Relaxed structures: P4/nmm TaMoN(001) on F-43m ZnS(110)

9 cells of TaMoN(001) on 4 of ZnS(110), with [130] along [1-1-1]; the film is strained by +0.9% and −4.8% in the plane and +1.4% along its normal. The learned potential PET-MAD placed the film on the substrate, for up to three pairs of terminations. DFT then relaxed up to 6 Å on each side of the interface, with the rest of the substrate held and the rest of the film rigid, and the same atoms of each slab alone.

The interface (36 Mo, 36 N, 40 S, 36 Ta and 40 Zn atoms), relaxed in r2SCAN+rVV10:
188
Lattice="7.595 5.3705 0 -7.595 5.3705 0 0 0 48" pbc="T T F"
S -3.799 4.121 7.255
S -0.002 4.121 7.255
S 3.796 4.121 7.255
S -0.002 9.491 7.255
Zn -1.902 3.067 7.82
Zn 1.896 3.067 7.82
Zn -1.902 8.438 7.82
Zn 1.896 8.438 7.82
Zn -3.796 5.366 9.195
Zn 0.002 5.366 9.195
Zn 3.799 5.366 9.195
Zn 0.002 10.737 9.195
S -1.898 1.343 9.296
S 1.9 1.343 9.296
S -1.898 6.714 9.296
S 1.9 6.714 9.296
Zn -1.898 2.696 11.203
Zn 1.9 2.696 11.203
S -3.796 4.047 11.153
S 0.001 4.047 11.153
S 3.799 4.047 11.153
Zn -1.898 8.066 11.203
Zn 1.9 8.066 11.203
S 0.001 9.418 11.153
Zn 0 0 13.073
S -1.899 1.343 13.073
S 1.899 1.343 13.073
Zn -3.798 5.37 13.073
Zn 0 5.37 13.073
Zn 3.798 5.371 13.073
S -1.899 6.713 13.073
S 1.899 6.713 13.073
Zn -1.899 2.685 14.972
Zn 1.899 2.685 14.972
S -3.798 4.028 14.972
S 0 4.028 14.972
S 3.798 4.028 14.972
Zn -1.899 8.056 14.972
Zn 1.899 8.056 14.972
S 0 9.398 14.972
Zn 0 0 16.871
S -1.899 1.343 16.871
S 1.899 1.343 16.871
Zn -3.798 5.37 16.871
Zn 0 5.37 16.871
Zn 3.798 5.371 16.871
S -1.899 6.713 16.871
S 1.899 6.713 16.871
Zn -1.899 2.685 18.77
Zn 1.899 2.685 18.77
S -3.798 4.028 18.77
S 0 4.028 18.77
S 3.798 4.028 18.77
Zn -1.899 8.056 18.77
Zn 1.899 8.056 18.77
S 0 9.398 18.77
Zn 0.008 5.386 20.628
Zn 3.798 5.433 20.617
Zn -0.008 0.009 20.667
S 1.895 1.342 20.68
S -1.897 1.376 20.696
Zn -3.814 5.35 20.667
S -1.905 6.695 20.666
S 1.891 6.75 20.709
S 3.806 4.039 22.431
Zn 1.91 2.771 22.535
S -0.073 3.972 22.497
Zn -1.891 8.147 22.487
S -3.814 4.026 22.635
S 0.028 9.413 22.564
Zn -1.953 2.597 22.708
Zn 1.865 8.027 22.705
Zn -0.053 5.668 23.951
Zn -3.818 5.811 24.026
S 1.913 1.56 24.499
Zn -7.511 5.336 24.516
S 1.919 6.515 24.502
S 5.665 6.58 24.513
S -1.855 6.891 24.5
Zn 3.861 4.945 24.57
N -2.461 3.416 26.948
N 1.735 3.993 26.944
N -4.979 5.162 26.946
N 0.061 1.608 26.998
N 5.971 4.576 26.98
N -0.758 5.752 26.977
N 3.456 6.395 27.026
N -3.33 7.567 26.99
N 0.906 8.172 26.973
Ta 2.164 1.899 27.17
Ta 3.86 4.285 27.157
Ta 1.366 6.108 27.17
Ta 5.554 6.678 27.163
Ta -1.228 7.858 27.183
Ta 0.476 10.225 27.186
Ta -0.341 3.686 27.319
Ta -2.875 5.498 27.267
Ta 3.021 8.464 27.289
Mo -2.466 3.39 29.148
Mo -0.768 5.794 29.146
Mo 0.067 1.594 29.162
Mo 1.765 3.995 29.154
Mo 5.971 4.588 29.171
Mo -5.002 5.189 29.151
Mo 3.442 6.372 29.174
Mo -3.308 7.575 29.161
Mo 0.9 8.164 29.159
Mo 2.177 1.903 30.669
Mo -0.355 3.695 30.66
Mo 3.863 4.291 30.672
Mo -2.888 5.485 30.663
Mo 1.33 6.08 30.673
Mo 5.552 6.677 30.674
Mo -1.198 7.871 30.675
Mo 3.019 8.468 30.667
Mo 0.487 10.258 30.672
Ta 0.066 1.606 32.533
Ta -2.465 3.396 32.533
Ta 1.754 3.993 32.533
Ta 5.974 4.589 32.533
Ta -4.997 5.186 32.533
Ta -0.777 5.783 32.533
Ta 3.442 6.379 32.533
Ta -3.309 7.573 32.533
Ta 0.91 8.169 32.533
N 2.175 1.903 32.879
N -0.356 3.693 32.879
N 3.863 4.29 32.879
N -2.888 5.483 32.879
N 1.331 6.08 32.879
N 5.551 6.677 32.879
N -1.2 7.87 32.879
N 3.019 8.467 32.879
N 0.487 10.257 32.879
N 0.066 1.605 34.813
N -2.465 3.396 34.813
N 1.754 3.992 34.813
N 5.973 4.589 34.813
N -4.997 5.186 34.813
N -0.778 5.782 34.813
N 3.442 6.379 34.813
N -3.309 7.572 34.813
N 0.91 8.169 34.813
Ta 2.176 1.904 35.155
Ta -0.356 3.694 35.155
Ta 3.864 4.291 35.155
Ta -2.887 5.484 35.155
Ta 1.332 6.081 35.155
Ta 5.552 6.678 35.155
Ta -1.199 7.871 35.155
Ta 3.02 8.468 35.155
Ta 0.488 10.258 35.155
Mo 0.062 1.604 37.003
Mo -2.47 3.394 37.003
Mo 1.75 3.991 37.003
Mo 5.969 4.587 37.003
Mo -5.001 5.184 37.003
Mo -0.782 5.781 37.003
Mo 3.438 6.377 37.003
Mo -3.313 7.571 37.003
Mo 0.906 8.168 37.003
Mo 2.173 1.902 38.526
Mo -0.358 3.692 38.526
Mo 3.861 4.289 38.526
Mo -2.89 5.482 38.526
Mo 1.329 6.079 38.526
Mo 5.549 6.676 38.526
Mo -1.202 7.869 38.526
Mo 3.017 8.466 38.526
Mo 0.485 10.256 38.526
Ta 0.064 1.605 40.388
Ta -2.468 3.395 40.388
Ta 1.752 3.991 40.388
Ta 5.971 4.588 40.388
Ta -5 5.185 40.388
Ta -0.78 5.782 40.388
Ta 3.439 6.378 40.388
Ta -3.312 7.572 40.388
Ta 0.908 8.169 40.388
N 2.173 1.901 40.754
N -0.359 3.691 40.754
N 3.861 4.287 40.754
N -2.89 5.481 40.754
N 1.329 6.078 40.754
N 5.549 6.674 40.754
N -1.203 7.868 40.754
N 3.017 8.464 40.754
N 0.485 10.255 40.754

The strained slab of P4/nmm TaMoN(001) alone (36 Mo, 36 N and 36 Ta atoms), relaxed in r2SCAN+rVV10:
108
Lattice="7.595 5.3705 0 -7.595 5.3705 0 0 0 26.88" pbc="T T F"
N 0.059 1.595 6.503
N -2.472 3.385 6.503
N 1.747 3.982 6.503
N 5.967 4.578 6.503
N -5.004 5.175 6.503
N -0.784 5.772 6.503
N 3.435 6.369 6.503
N -3.316 7.562 6.503
N 0.903 8.159 6.503
Ta 2.169 1.893 6.891
Ta -0.362 3.683 6.891
Ta 3.857 4.28 6.891
Ta -2.894 5.473 6.891
Ta 1.325 6.07 6.891
Ta 5.545 6.667 6.891
Ta -1.206 7.86 6.891
Ta 3.013 8.457 6.891
Ta 0.481 10.247 6.891
Mo 0.059 1.595 8.729
Mo -2.472 3.385 8.729
Mo 1.747 3.982 8.729
Mo 5.967 4.578 8.729
Mo -5.004 5.175 8.729
Mo -0.784 5.772 8.729
Mo 3.435 6.368 8.729
Mo -3.316 7.562 8.729
Mo 0.903 8.159 8.729
Mo 2.169 1.893 10.271
Mo -0.363 3.683 10.271
Mo 3.857 4.28 10.271
Mo -2.894 5.473 10.271
Mo 1.325 6.07 10.271
Mo 5.545 6.667 10.271
Mo -1.206 7.86 10.271
Mo 3.013 8.457 10.271
Mo 0.481 10.247 10.271
Ta 0.06 1.595 12.128
Ta -2.472 3.385 12.128
Ta 1.747 3.982 12.128
Ta 5.967 4.578 12.128
Ta -5.004 5.175 12.128
Ta -0.784 5.772 12.128
Ta 3.435 6.368 12.128
Ta -3.316 7.562 12.128
Ta 0.903 8.159 12.128
N 2.168 1.892 12.474
N -0.363 3.682 12.474
N 3.856 4.279 12.474
N -2.895 5.473 12.474
N 1.325 6.069 12.474
N 5.544 6.666 12.474
N -1.207 7.859 12.474
N 3.012 8.456 12.474
N 0.481 10.246 12.474
N 0.059 1.595 14.408
N -2.472 3.385 14.408
N 1.747 3.981 14.408
N 5.967 4.578 14.408
N -5.004 5.175 14.408
N -0.785 5.772 14.408
N 3.435 6.368 14.408
N -3.316 7.562 14.408
N 0.903 8.159 14.408
Ta 2.169 1.893 14.75
Ta -0.362 3.684 14.75
Ta 3.857 4.28 14.75
Ta -2.894 5.474 14.75
Ta 1.326 6.07 14.75
Ta 5.545 6.667 14.75
Ta -1.206 7.861 14.75
Ta 3.013 8.457 14.75
Ta 0.482 10.248 14.75
Mo 0.055 1.593 16.598
Mo -2.476 3.383 16.598
Mo 1.743 3.98 16.598
Mo 5.963 4.577 16.598
Mo -5.008 5.173 16.598
Mo -0.789 5.77 16.598
Mo 3.431 6.367 16.598
Mo -3.32 7.56 16.598
Mo 0.899 8.157 16.598
Mo 2.166 1.891 18.121
Mo -0.365 3.682 18.121
Mo 3.854 4.278 18.121
Mo -2.897 5.472 18.121
Mo 1.323 6.068 18.121
Mo 5.542 6.665 18.121
Mo -1.209 7.859 18.121
Mo 3.01 8.455 18.121
Mo 0.479 10.245 18.121
Ta 0.057 1.594 19.983
Ta -2.475 3.384 19.983
Ta 1.745 3.981 19.983
Ta 5.964 4.577 19.983
Ta -5.006 5.174 19.983
Ta -0.787 5.771 19.983
Ta 3.433 6.368 19.983
Ta -3.319 7.561 19.983
Ta 0.901 8.158 19.983
N 2.166 1.89 20.349
N -0.365 3.68 20.349
N 3.854 4.277 20.349
N -2.897 5.47 20.349
N 1.322 6.067 20.349
N 5.542 6.663 20.349
N -1.209 7.857 20.349
N 3.01 8.454 20.349
N 0.478 10.244 20.349
